Relaxed structures: Pnma GdGaO3(001) on Immm Rb2PtS2(001)

2 cells of GdGaO3(001) on 3 of Rb2PtS2(001), with [010] along [010]; the film is strained by −1.2% and −4.2% in the plane and +2.4% along its normal. The learned potential PET-MAD placed the film on the substrate, for up to three pairs of terminations. DFT then relaxed up to 6 Å on each side of the interface, with the rest of the substrate held and the rest of the film rigid, and the same atoms of each slab alone.

The strained slab of Pnma GdGaO3(001) alone (28 Ga, 28 Gd and 84 O atoms), relaxed in r2SCAN+rVV10:
140
Lattice="0 7.2623 0 -10.9245 0 0 0 0 32" pbc="T T F"
O -9.905 1.693 6.955
O -4.443 1.693 6.955
O -9.905 5.492 6.955
O -4.443 5.492 6.955
O -6.601 3.592 7.171
O -1.138 3.592 7.171
Gd -8.833 3.592 7.489
Gd -3.371 3.592 7.489
Ga -6.063 1.859 7.873
Ga -0.6 1.86 7.873
Ga -6.063 5.325 7.874
Ga -0.601 5.325 7.874
Gd -8.847 7.223 7.888
O -6.57 7.223 7.94
Gd -3.385 7.223 7.888
O -1.108 7.223 7.94
O -7.939 2.089 8.985
O -2.477 2.089 8.985
O -7.939 5.096 8.985
O -2.477 5.096 8.985
O -10.814 2.071 9.591
O -5.352 2.071 9.591
O -10.814 5.113 9.591
O -5.352 5.113 9.591
O -9.318 7.223 10.039
O -3.856 7.223 10.039
Gd -6.745 3.592 10.537
Gd -1.283 3.592 10.537
Ga -9.146 1.796 10.569
Ga -3.684 1.796 10.569
Ga -9.146 5.388 10.569
Ga -3.684 5.388 10.569
Gd -6.125 7.223 10.636
Gd -0.663 7.223 10.636
O -8.988 3.592 11.137
O -3.526 3.592 11.137
O -7.548 1.404 11.686
O -2.085 1.404 11.686
O -7.547 5.781 11.686
O -2.085 5.781 11.686
O -10.285 1.395 12.195
O -4.823 1.395 12.195
O -10.285 5.789 12.195
O -4.823 5.789 12.195
O -6.243 3.592 12.743
O -0.781 3.592 12.743
Gd -8.832 7.224 13.239
Gd -3.369 7.224 13.239
Ga -6.441 1.776 13.293
Ga -0.979 1.776 13.293
Gd -9.513 3.592 13.35
Gd -4.051 3.592 13.35
Ga -6.441 5.408 13.293
Ga -0.979 5.408 13.293
O -6.639 7.223 13.843
O -1.177 7.223 13.843
O -8.112 2.135 14.357
O -2.65 2.135 14.357
O -8.113 5.05 14.357
O -2.651 5.05 14.357
O -10.844 2.134 14.936
O -5.381 2.134 14.936
O -10.843 5.05 14.937
O -5.381 5.05 14.937
O -9.369 7.223 15.451
O -3.907 7.223 15.451
Gd -6.781 3.592 15.946
Gd -1.319 3.592 15.946
Ga -9.172 1.776 16.001
Ga -3.71 1.776 16.001
Ga -9.172 5.408 16.001
Ga -3.71 5.408 16.001
Gd -6.1 7.223 16.054
Gd -0.638 7.223 16.054
O -8.974 3.592 16.551
O -3.512 3.592 16.551
O -7.5 1.418 17.063
O -2.038 1.418 17.063
O -7.5 5.765 17.063
O -2.038 5.765 17.063
O -10.232 1.419 17.643
O -4.77 1.419 17.643
O -10.231 5.765 17.644
O -4.769 5.765 17.644
O -6.243 3.592 18.155
O -0.781 3.592 18.155
Ga -6.441 1.776 18.706
Ga -0.979 1.776 18.706
Ga -6.441 5.408 18.706
Ga -0.979 5.408 18.706
Gd -8.832 7.224 18.651
Gd -3.369 7.224 18.651
Gd -9.513 3.592 18.762
Gd -4.051 3.592 18.762
O -6.639 7.223 19.255
O -1.177 7.223 19.255
O -8.112 2.135 19.77
O -2.65 2.135 19.77
O -8.113 5.05 19.77
O -2.651 5.05 19.77
O -10.826 2.172 20.318
O -5.364 2.172 20.318
O -10.826 5.011 20.317
O -5.363 5.011 20.317
O -9.395 7.223 20.817
O -3.932 7.223 20.817
Gd -6.803 3.592 21.315
Gd -1.341 3.592 21.315
Ga -9.213 1.75 21.425
Ga -3.751 1.75 21.425
Ga -9.212 5.436 21.424
Ga -3.75 5.436 21.424
Gd -6.124 7.223 21.447
Gd -0.662 7.223 21.447
O -9.017 3.592 21.97
O -3.555 3.592 21.97
O -7.5 1.485 22.334
O -2.038 1.485 22.334
O -7.5 5.698 22.334
O -2.037 5.698 22.334
O -10.391 1.437 23.002
O -4.929 1.437 23.002
O -10.389 5.746 23.001
O -4.926 5.746 23.001
O -6.329 3.593 24.032
O -0.867 3.593 24.032
Ga -6.865 1.691 24.082
Ga -1.402 1.691 24.082
Gd -9.54 3.594 24.079
Gd -4.078 3.594 24.079
Ga -6.866 5.493 24.083
Ga -1.403 5.493 24.083
Gd -9.585 7.224 24.5
Gd -4.123 7.224 24.5
O -6.334 7.222 24.811
O -0.871 7.222 24.811
O -8.498 1.86 24.983
O -3.036 1.86 24.983
O -8.499 5.325 24.986
O -3.037 5.325 24.986
